Relaxed surfaces of BrK2 (P63/mmc)

Miller indices refer to the conventional cell with roughly a = 4.5 Å, c = 16.5 Å. A slab's termination, or an adsorbate's site, needn't be the most stable one. Unless it was free, the lattice is the bulk crystal's, which may come from another functional.

A (0001) slab (2 Br and 4 K atoms), relaxed in r2SCAN:
6
Lattice="4.5549 0 0 -2.2774 3.9447 0 0 0 27.8918" pbc="T T F"
K 2.277 1.315 7.786
Br 0 2.63 9.803
K 2.277 1.315 11.901
K 0 2.63 15.991
Br 2.277 1.315 18.089
K 0 2.63 20.106

A (10-15) slab (10 Br and 20 K atoms), relaxed in r2SCAN:
30
Lattice="4.5549 0 0 2.2774 25.691 0 0 0 26.7124" pbc="T T F"
K 4.555 0.185 7.477
Br 2.277 2.325 8.329
Br 2.277 14.36 8.366
K 2.277 5.647 8.497
K 2.277 11.187 8.692
K 4.555 16.565 8.684
K 4.555 22.256 9.659
Br 2.277 24.624 10.475
K 4.555 2.417 10.801
Br 4.555 11.559 11.044
K 4.555 8.302 11.454
K 2.277 13.985 11.591
K 2.277 19.063 12.322
Br 4.555 21.484 12.882
K 4.555 24.846 12.896
K 2.277 5.337 13.816
Br 2.277 8.699 13.831
K 4.555 11.121 14.391
K 4.555 16.198 15.122
K 2.277 21.882 15.258
Br 2.277 18.625 15.669
K 4.555 2.075 15.911
Br 4.555 5.559 16.238
K 2.277 7.927 17.053
K 2.277 13.618 18.028
K 4.555 18.996 18.02
K 4.555 24.536 18.215
Br 4.555 15.824 18.346
Br 2.277 2.168 18.384
K 4.555 4.308 19.235

A (10-13) slab (10 Br and 20 K atoms), relaxed in r2SCAN:
30
Lattice="4.5549 0 0 2.2774 20.2747 0 0 0 29.7155" pbc="T T F"
K 4.555 3.445 8.049
K 4.555 13.13 8.191
Br 2.277 10.919 8.275
K 4.555 18.17 8.654
Br 4.555 0.236 8.801
K 2.277 7.809 8.982
K 2.277 1.12 11.075
Br 4.555 8.498 11.306
K 2.277 10.953 11.501
K 2.277 15.784 11.837
Br 4.555 18.203 11.979
K 4.555 5.337 12.261
K 2.277 19.103 14.247
Br 2.277 6.22 14.532
K 4.555 8.651 14.645
K 4.555 13.48 15.071
Br 2.277 15.91 15.184
K 2.277 3.027 15.469
K 4.555 16.793 17.454
Br 4.555 3.927 17.737
K 2.277 6.346 17.878
K 2.277 11.177 18.214
Br 4.555 13.632 18.41
K 4.555 0.735 18.64
K 2.277 14.321 20.734
Br 2.277 1.619 20.914
K 4.555 3.96 21.061
Br 2.277 11.211 21.44
K 4.555 9 21.524
K 4.555 18.685 21.666

A (10-12) slab (8 Br and 16 K atoms), relaxed in r2SCAN with the first 9 atoms held:
24
Lattice="4.5549 0 0 0 18.2555 0 0 0 28.9031" pbc="T T F"
K 0 7.013 11.937
Br 2.277 17.989 12.823
K 0 15.572 13.123
K 0 10.71 13.709
Br 2.277 8.293 14.009
K 0 1.014 14.895
K 2.277 5.308 15.494
Br 0 16.285 16.38
K 2.277 13.867 16.68
K 0 4.393 7.95
K 2.277 8.392 8.473
Br 0 1.417 9.287
K 2.277 17.342 9.567
K 2.277 12.538 10.25
Br 0 10.024 10.26
K 2.277 2.724 11.373
K 2.277 9.02 17.258
Br 0 6.646 17.491
K 2.277 17.435 18.483
K 0 3.781 19.269
Br 2.277 14.56 19.831
K 0 12.419 20.326
K 0 7.444 20.784
Br 2.277 5.26 20.978
